Relaxed structures from a DFT study of the Y vacancy on Al/Y-terminated D019 Al3Y(10-10)

They can include metastable forms and reference structures, such as a clean host or a free molecule. Learned potentials proposed many of the starting structures, and made any amorphous part.

A slab (Al48Y15), relaxed in r2SCAN with the first 32 atoms held:
63
Lattice="9.1376 -6.2992 0 9.1376 6.2992 0 0 0 24" pbc="T T F"
Y 3.427 0 6.5
Y 7.995 0 6.5
Y 12.564 0 6.5
Y 17.133 0 6.5
Al 7.995 -3.15 6.738
Al 12.564 -3.15 6.738
Al 7.995 3.15 6.738
Al 12.564 3.15 6.738
Al 10.28 -4.518 7.528
Al 5.711 -1.781 7.528
Al 10.28 -1.781 7.528
Al 14.849 -1.781 7.528
Al 5.711 1.781 7.528
Al 10.28 1.781 7.528
Al 14.849 1.781 7.528
Al 10.28 4.518 7.528
Al 7.995 -4.518 9.109
Al 3.427 -1.781 9.109
Al 7.995 -1.781 9.109
Al 12.564 -1.781 9.109
Al 3.427 1.781 9.109
Al 7.995 1.781 9.109
Al 12.564 1.781 9.109
Al 7.995 4.518 9.109
Al 5.711 -3.15 9.899
Al 10.28 -3.15 9.899
Al 5.711 3.15 9.899
Al 10.28 3.15 9.899
Y 1.142 0 10.137
Y 5.711 0 10.137
Y 10.28 0 10.137
Y 14.849 0 10.137
Y 7.933 -3.15 11.874
Y 12.626 -3.15 11.874
Y 8.018 3.15 11.959
Y 12.542 3.15 11.959
Al 8.01 -0.063 12.209
Al 12.55 -0.063 12.209
Al 3.412 0.063 12.209
Al 17.147 0.063 12.208
Al 10.28 1.297 12.929
Al 10.28 5.002 12.929
Al 10.28 -4.764 12.984
Al 10.28 -1.535 12.984
Al 5.681 -1.363 12.968
Al 14.878 -1.363 12.968
Al 5.74 1.363 12.968
Al 14.819 1.363 12.968
Al 8.021 -4.743 14.618
Al 8.021 -1.556 14.618
Al 12.539 -1.556 14.618
Al 3.394 -1.25 14.646
Al 8.027 1.25 14.646
Al 12.532 1.25 14.646
Al 3.401 1.556 14.617
Al 8.027 5.049 14.645
Al 10.28 -0.073 15.345
Al 1.142 0.073 15.345
Al 5.711 0 15.398
Al 14.849 0 15.398
Y 10.28 3.15 15.37
Y 5.572 -3.15 15.456
Y 5.851 3.15 15.456

A slab (Al48Y15), relaxed in r2SCAN with the first 32 atoms held:
63
Lattice="9.1376 -6.2992 0 9.1376 6.2992 0 0 0 24" pbc="T T F"
Y 3.427 0 6.5
Y 7.995 0 6.5
Y 12.564 0 6.5
Y 17.133 0 6.5
Al 7.995 -3.15 6.738
Al 12.564 -3.15 6.738
Al 7.995 3.15 6.738
Al 12.564 3.15 6.738
Al 10.28 -4.518 7.528
Al 5.711 -1.781 7.528
Al 10.28 -1.781 7.528
Al 14.849 -1.781 7.528
Al 5.711 1.781 7.528
Al 10.28 1.781 7.528
Al 14.849 1.781 7.528
Al 10.28 4.518 7.528
Al 7.995 -4.518 9.109
Al 3.427 -1.781 9.109
Al 7.995 -1.781 9.109
Al 12.564 -1.781 9.109
Al 3.427 1.781 9.109
Al 7.995 1.781 9.109
Al 12.564 1.781 9.109
Al 7.995 4.518 9.109
Al 5.711 -3.15 9.899
Al 10.28 -3.15 9.899
Al 5.711 3.15 9.899
Al 10.28 3.15 9.899
Y 1.142 0 10.137
Y 5.711 0 10.137
Y 10.28 0 10.137
Y 14.849 0 10.137
Y 12.523 -3.151 11.883
Y 8.001 -3.121 11.943
Y 8.008 3.151 11.877
Y 12.597 3.169 11.97
Al 17.097 -0.056 12.193
Al 3.438 0.036 12.206
Al 8.012 0.059 12.218
Al 12.575 -0.08 12.298
Al 10.236 -5.017 12.852
Al 10.304 1.441 12.946
Al 14.832 1.369 12.943
Al 10.282 4.874 12.923
Al 14.857 -1.438 13.025
Al 5.703 -1.291 12.964
Al 10.29 -1.313 13.01
Al 5.723 1.513 13.06
Al 7.981 -4.931 14.559
Al 7.967 -1.327 14.631
Al 12.58 1.29 14.629
Al 3.349 1.487 14.6
Al 7.966 4.775 14.636
Al 3.425 -1.217 14.696
Al 7.955 1.574 14.654
Al 10.074 -3.312 14.915
Y 12.64 -1.753 15.22
Al 1.071 -0.037 15.318
Y 5.663 -3.09 15.421
Al 5.714 0.056 15.402
Al 10.171 0.148 15.357
Al 14.98 0.097 15.387
Y 10.387 3.203 15.485

A slab (Al48Y15), relaxed in r2SCAN with the first 32 atoms held:
63
Lattice="9.1376 -6.2992 0 9.1376 6.2992 0 0 0 24" pbc="T T F"
Y 3.427 0 6.5
Y 7.995 0 6.5
Y 12.564 0 6.5
Y 17.133 0 6.5
Al 7.995 -3.15 6.738
Al 12.564 -3.15 6.738
Al 7.995 3.15 6.738
Al 12.564 3.15 6.738
Al 10.28 -4.518 7.528
Al 5.711 -1.781 7.528
Al 10.28 -1.781 7.528
Al 14.849 -1.781 7.528
Al 5.711 1.781 7.528
Al 10.28 1.781 7.528
Al 14.849 1.781 7.528
Al 10.28 4.518 7.528
Al 7.995 -4.518 9.109
Al 3.427 -1.781 9.109
Al 7.995 -1.781 9.109
Al 12.564 -1.781 9.109
Al 3.427 1.781 9.109
Al 7.995 1.781 9.109
Al 12.564 1.781 9.109
Al 7.995 4.518 9.109
Al 5.711 -3.15 9.899
Al 10.28 -3.15 9.899
Al 5.711 3.15 9.899
Al 10.28 3.15 9.899
Y 1.142 0 10.137
Y 5.711 0 10.137
Y 10.28 0 10.137
Y 14.849 0 10.137
Y 12.564 -3.161 11.915
Y 8.03 -3.14 11.932
Y 7.961 3.159 11.932
Y 12.564 3.175 11.954
Al 8.017 0.002 12.142
Al 17.112 0.002 12.142
Al 3.427 0.026 12.219
Al 12.564 -0.062 12.313
Al 10.248 -4.998 12.914
Al 5.705 -1.399 12.934
Al 5.743 1.302 12.915
Al 10.3 1.449 12.928
Al 14.828 1.449 12.928
Al 10.286 4.901 12.934
Al 10.295 -1.318 13.021
Al 14.834 -1.319 13.021
Al 7.939 -4.927 14.545
Al 8.053 1.371 14.545
Al 7.977 -1.356 14.573
Al 12.564 1.354 14.627
Al 8.014 4.944 14.573
Al 3.427 -1.236 14.655
Al 9.967 -3.268 14.983
Al 6.026 3.032 14.985
Y 12.565 -1.742 15.294
Al 1.091 0.013 15.355
Al 5.763 0.012 15.355
Al 10.234 0.158 15.373
Al 14.895 0.158 15.372
Y 5.675 -3.076 15.458
Y 10.316 3.223 15.458

A slab (Al48Y15), relaxed in r2SCAN with the first 32 atoms held:
63
Lattice="9.1376 -6.2992 0 9.1376 6.2992 0 0 0 24" pbc="T T F"
Y 3.427 0 6.5
Y 7.995 0 6.5
Y 12.564 0 6.5
Y 17.133 0 6.5
Al 7.995 -3.15 6.738
Al 12.564 -3.15 6.738
Al 7.995 3.15 6.738
Al 12.564 3.15 6.738
Al 10.28 -4.518 7.528
Al 5.711 -1.781 7.528
Al 10.28 -1.781 7.528
Al 14.849 -1.781 7.528
Al 5.711 1.781 7.528
Al 10.28 1.781 7.528
Al 14.849 1.781 7.528
Al 10.28 4.518 7.528
Al 7.995 -4.518 9.109
Al 3.427 -1.781 9.109
Al 7.995 -1.781 9.109
Al 12.564 -1.781 9.109
Al 3.427 1.781 9.109
Al 7.995 1.781 9.109
Al 12.564 1.781 9.109
Al 7.995 4.518 9.109
Al 5.711 -3.15 9.899
Al 10.28 -3.15 9.899
Al 5.711 3.15 9.899
Al 10.28 3.15 9.899
Y 1.142 0 10.137
Y 5.711 0 10.137
Y 10.28 0 10.137
Y 14.849 0 10.137
Y 7.984 -3.141 11.895
Y 12.6 -3.141 11.932
Y 7.995 3.147 11.975
Y 12.539 3.149 11.975
Al 3.43 0.017 12.18
Al 8.005 -0.033 12.189
Al 12.569 -0.022 12.193
Al 17.115 0.04 12.186
Al 10.273 -1.366 12.849
Al 10.271 -4.941 12.853
Al 10.272 4.946 12.949
Al 5.686 -1.378 12.974
Al 14.858 -1.301 12.999
Al 5.751 1.345 12.981
Al 10.299 1.33 12.962
Al 14.835 1.409 12.961
Al 8.041 -4.752 14.607
Al 7.982 -1.516 14.606
Al 3.425 1.44 14.585
Al 3.385 -1.28 14.665
Al 12.567 1.235 14.657
Al 8.024 1.259 14.674
Al 8.052 5.026 14.65
Al 10.394 -3.135 14.873
Al 10.286 -0.144 15.329
Al 1.144 0.06 15.35
Al 5.713 -0.006 15.427
Al 14.964 0.084 15.41
Y 10.294 3.128 15.428
Y 5.77 3.192 15.409
Y 5.582 -3.142 15.483
